Relaxed structures: Fm-3m Cu(111) on Fm-3m MgO(100)

5 cells of Cu(111) on 3 of MgO(100), with [1-21] along [001]; the film is strained by −0.5% and −4.3% in the plane and +1.6% along its normal. The learned potential PET-MAD placed the film on the substrate, for up to three pairs of terminations. DFT then relaxed up to 6 Å on each side of the interface, with the rest of the substrate held and the rest of the film rigid, and the same atoms of each slab alone.

The interface (Cu30Mg27O27), relaxed in r2SCAN+rVV10:
84
Lattice="2.9591 2.9591 0 -5.9181 2.9591 0 0 0 43.2" pbc="T T F"
O -1.482 1.479 6.749
O 1.477 1.479 6.749
O -1.482 4.438 6.749
Mg -2.962 2.959 6.765
Mg -0.003 2.959 6.765
Mg 2.956 2.959 6.765
Mg -1.482 1.479 8.853
Mg 1.477 1.479 8.853
O -2.962 2.958 8.872
O -0.003 2.958 8.872
O 2.956 2.958 8.872
Mg -1.482 4.439 8.853
Mg -2.961 2.959 10.947
Mg -0.002 2.959 10.947
Mg 2.957 2.959 10.947
O -1.481 1.479 10.965
O 1.478 1.479 10.965
O -1.481 4.438 10.965
O 0 0 13.047
Mg -1.479 1.48 13.047
Mg 1.48 1.48 13.047
O -2.959 2.959 13.047
O 0 2.959 13.047
Mg -1.479 4.439 13.047
Mg 0 0 15.14
O -1.479 1.48 15.14
O 1.48 1.48 15.14
Mg -2.959 2.959 15.14
Mg 0 2.959 15.14
O -1.479 4.439 15.14
O 0 0 17.232
Mg -1.479 1.48 17.232
Mg 1.48 1.48 17.232
O -2.959 2.959 17.232
O 0 2.959 17.232
Mg -1.479 4.439 17.232
Mg 0 0 19.332
O -1.479 1.48 19.331
O 1.48 1.48 19.331
Mg -2.959 2.959 19.331
Mg 0 2.959 19.331
O -1.479 4.439 19.331
O 0 0.001 21.433
Mg -1.478 1.479 21.43
Mg 1.48 1.48 21.43
O -2.955 2.956 21.433
O -0.003 2.963 21.433
Mg -1.48 4.44 21.431
O 1.479 1.481 23.501
Mg -2.968 2.968 23.539
Mg 0.008 2.952 23.537
O -1.487 1.489 23.56
O -1.469 4.43 23.552
Mg -2.958 5.917 23.562
Cu -1.699 1.746 25.944
Cu -1.158 4.165 25.975
Cu 0.667 2.353 26.222
Cu -3.505 3.567 26.241
Cu -5.855 2.965 26.338
Cu -3.069 2.171 28.163
Cu -0.733 2.791 28.152
Cu 1.647 3.403 28.264
Cu -4.835 3.989 28.314
Cu -2.459 4.554 28.274
Cu -0.273 1.467 30.316
Cu -4.395 2.632 30.319
Cu -2.04 3.215 30.296
Cu 0.312 3.82 30.295
Cu -3.807 5.015 30.332
Cu -1.604 1.875 32.396
Cu 0.763 2.466 32.396
Cu -5.747 3.058 32.396
Cu -3.379 3.65 32.396
Cu -1.012 4.242 32.396
Cu -2.969 2.285 34.453
Cu -0.602 2.877 34.453
Cu 1.766 3.469 34.453
Cu -4.744 4.061 34.453
Cu -2.377 4.652 34.453
Cu -0.184 1.519 36.514
Cu -4.327 2.702 36.514
Cu -1.96 3.294 36.514
Cu 0.407 3.886 36.514
Cu -3.735 5.07 36.514

The strained slab of Fm-3m Cu(111) alone (Cu30), relaxed in r2SCAN+rVV10:
30
Lattice="2.9591 2.9591 0 -5.9181 2.9591 0 0 0 24" pbc="T T F"
Cu -1.729 1.768 6.788
Cu 0.638 2.36 6.788
Cu -5.872 2.952 6.788
Cu -3.505 3.544 6.788
Cu -1.137 4.136 6.788
Cu -3.073 2.207 8.867
Cu -0.706 2.798 8.867
Cu 1.662 3.39 8.867
Cu -4.848 3.982 8.867
Cu -2.481 4.574 8.867
Cu -0.27 1.466 10.944
Cu -4.412 2.65 10.944
Cu -2.045 3.241 10.944
Cu 0.322 3.833 10.944
Cu -3.821 5.017 10.944
Cu -1.611 1.884 13.032
Cu 0.756 2.475 13.032
Cu -5.754 3.067 13.032
Cu -3.386 3.659 13.032
Cu -1.019 4.251 13.032
Cu -2.976 2.294 15.09
Cu -0.609 2.886 15.09
Cu 1.759 3.478 15.09
Cu -4.751 4.07 15.09
Cu -2.384 4.661 15.09
Cu -0.191 1.528 17.151
Cu -4.334 2.711 17.151
Cu -1.967 3.303 17.151
Cu 0.4 3.895 17.151
Cu -3.742 5.079 17.151
